Relaxed surfaces of PtBiSe (P213)

Miller indices refer to the conventional cell with roughly a = 6.4 Å. A slab's termination, or an adsorbate's site, needn't be the most stable one. Unless it was free, the lattice is the bulk crystal's, which may come from another functional.

A (100) slab (8 Bi, 8 Pt and 8 Se atoms), relaxed in r2SCAN+rVV10:
24
Lattice="6.473 0 0 0 6.473 0 0 0 25.8408" pbc="T T F"
Bi 2.333 1.032 7.179
Se 0.818 4.203 7.356
Pt 6.444 0.036 8.125
Pt 3.038 3.431 8.278
Se 3.946 5.81 8.737
Bi 5.602 2.516 8.758
Bi 0.819 5.534 10.508
Se 2.401 2.287 10.571
Pt 3.282 6.409 11.278
Pt 0.058 3.021 11.361
Se 5.678 0.64 12.137
Bi 4.048 3.919 12.091
Bi 2.425 0.682 13.75
Se 0.795 3.877 13.703
Pt 6.415 6.258 14.48
Pt 3.191 3.173 14.563
Bi 5.654 2.297 15.333
Se 4.072 5.523 15.269
Se 2.527 2.574 17.104
Bi 0.871 5.753 17.083
Pt 3.435 0.194 17.563
Pt 0.029 3.272 17.715
Se 5.655 0.967 18.485
Bi 4.14 4.269 18.661

A (210) slab (16 Bi, 16 Pt and 16 Se atoms), relaxed in r2SCAN+rVV10:
48
Lattice="6.473 0 0 0 14.4741 0 0 0 25.9748" pbc="T T F"
Bi 5.249 2.841 8.129
Se 5.957 14.006 8.207
Pt 3.727 0.526 8.326
Se 1.917 2.147 8.291
Bi 3.926 6.544 8.388
Se 4.195 10.474 8.383
Bi 0.987 9.009 8.844
Pt 0.011 11.548 8.792
Se 0.072 5.725 8.888
Bi 2.508 12.589 9.015
Pt 3.05 4.066 9.251
Pt 0.064 1.345 10.06
Pt 3.431 8.696 10.112
Bi 4.017 0.982 11.058
Se 5.83 8.383 11.077
Se 4.113 4.765 11.308
Bi 5.684 11.941 11.286
Pt 6.451 5.88 11.426
Pt 3.176 12.9 11.677
Bi 0.887 3.293 11.755
Bi 2.479 6.902 11.898
Se 0.835 14.127 11.879
Se 2.502 10.421 12.008
Pt 3.358 2.998 12.98
Pt 0.121 10.028 12.995
Se 5.738 2.606 13.967
Bi 5.716 6.124 14.077
Se 4.072 13.374 14.096
Bi 4.124 9.734 14.22
Pt 6.412 0.127 14.297
Pt 3.214 7.147 14.548
Bi 2.448 1.085 14.689
Se 0.876 8.262 14.667
Se 2.594 4.644 14.898
Bi 0.78 12.045 14.917
Pt 0.195 4.331 15.862
Pt 3.301 11.681 15.915
Pt 6.287 8.961 16.724
Bi 5.745 0.438 16.96
Bi 4.224 4.017 17.13
Se 3.308 7.302 17.087
Pt 3.248 1.479 17.183
Se 0.958 2.553 17.592
Bi 0.689 6.482 17.587
Pt 0.491 12.5 17.648
Se 5.153 10.88 17.684
Bi 2.013 10.185 17.846
Se 2.72 13.495 17.768

A (110) slab (12 Bi, 12 Pt and 12 Se atoms), relaxed in r2SCAN+rVV10:
36
Lattice="6.473 0 0 0 9.1542 0 0 0 28.2808" pbc="T T F"
Se 5.982 6.812 7.443
Bi 2.483 5.793 8.336
Se 4.121 3.535 8.529
Pt 0.031 4.626 8.575
Pt 6.444 8.825 8.697
Bi 3.778 9.102 9.22
Bi 0.848 2.18 9.382
Pt 3.323 2.303 10.652
Bi 5.566 5.756 10.787
Pt 3.078 6.902 10.834
Se 0.767 8.021 10.86
Se 5.724 2.262 11.735
Se 2.418 4.569 11.883
Bi 2.428 1.161 12.938
Pt 6.41 0.027 12.964
Pt 0.036 4.451 12.998
Se 4.025 8.07 12.997
Bi 4.031 4.597 14.133
Bi 0.795 6.846 14.148
Bi 5.664 1.128 15.343
Pt 3.173 2.261 15.317
Se 0.788 3.373 15.283
Pt 3.272 6.992 15.283
Se 5.654 6.874 16.398
Se 2.488 0.027 16.545
Se 4.003 3.422 17.421
Pt 6.315 4.541 17.447
Bi 2.33 5.686 17.494
Pt 0.087 9.14 17.629
Bi 4.085 0.108 18.898
Bi 0.542 2.341 19.061
Pt 3.207 2.618 19.584
Pt 3.268 6.817 19.706
Se 0.885 7.908 19.752
Bi 5.72 5.649 19.944
Se 2.745 4.631 20.838

A (211) slab (16 Bi, 16 Pt and 16 Se atoms), relaxed in r2SCAN+rVV10 with the first 21 atoms held:
48
Lattice="9.1542 0 0 0 11.2116 0 0 0 25.6105" pbc="T T F"
Se 2.289 4.259 11.135
Bi 2.289 7.053 11.135
Pt 2.289 11.087 11.135
Pt 6.764 0.042 11.194
Bi 0 1.386 11.178
Se 4.577 9.792 11.187
Se 5.766 6.055 11.77
Bi 7.973 8.861 11.774
Pt 4.577 3.779 12.339
Pt 0.102 3.779 12.515
Bi 3.47 1.386 13.095
Se 1.1 9.792 13.091
Se 6.866 0.522 13.778
Bi 6.866 3.316 13.778
Se 0 6.055 13.829
Pt 6.866 7.349 13.778
Pt 2.187 7.516 13.837
Bi 4.577 8.861 13.821
Se 1.189 2.317 14.412
Bi 3.395 5.123 14.417
Pt 0 0.042 14.981
Se 0.25 2.664 7.32
Se 1.024 6.159 7.883
Bi 3.71 5.816 8.071
Pt 0.227 0.49 8.436
Bi 6.818 10.806 8.535
Se 6.844 7.991 8.605
Pt 1.849 3.795 8.815
Bi 3.077 1.363 8.918
Pt 7.73 2.755 9.065
Se 1.335 9.69 9.138
Pt 9.139 7.528 9.768
Pt 4.642 7.501 9.92
Se 5.689 2.245 10.398
Bi 8.028 5.066 10.423
Pt 4.6 0.019 15.076
Se 5.828 5.992 15.66
Bi 7.954 8.924 15.868
Pt 2.017 3.622 16.347
Pt 6.841 3.745 16.424
Se 2.005 8.185 16.39
Bi 9.083 5.297 16.525
Bi 2.284 10.935 16.511
Pt 4.234 7.363 16.811
Se 5.486 9.68 16.866
Bi 8.715 1.929 17.091
Se 4.572 2.88 17.163
Bi 3.345 5.155 18.137
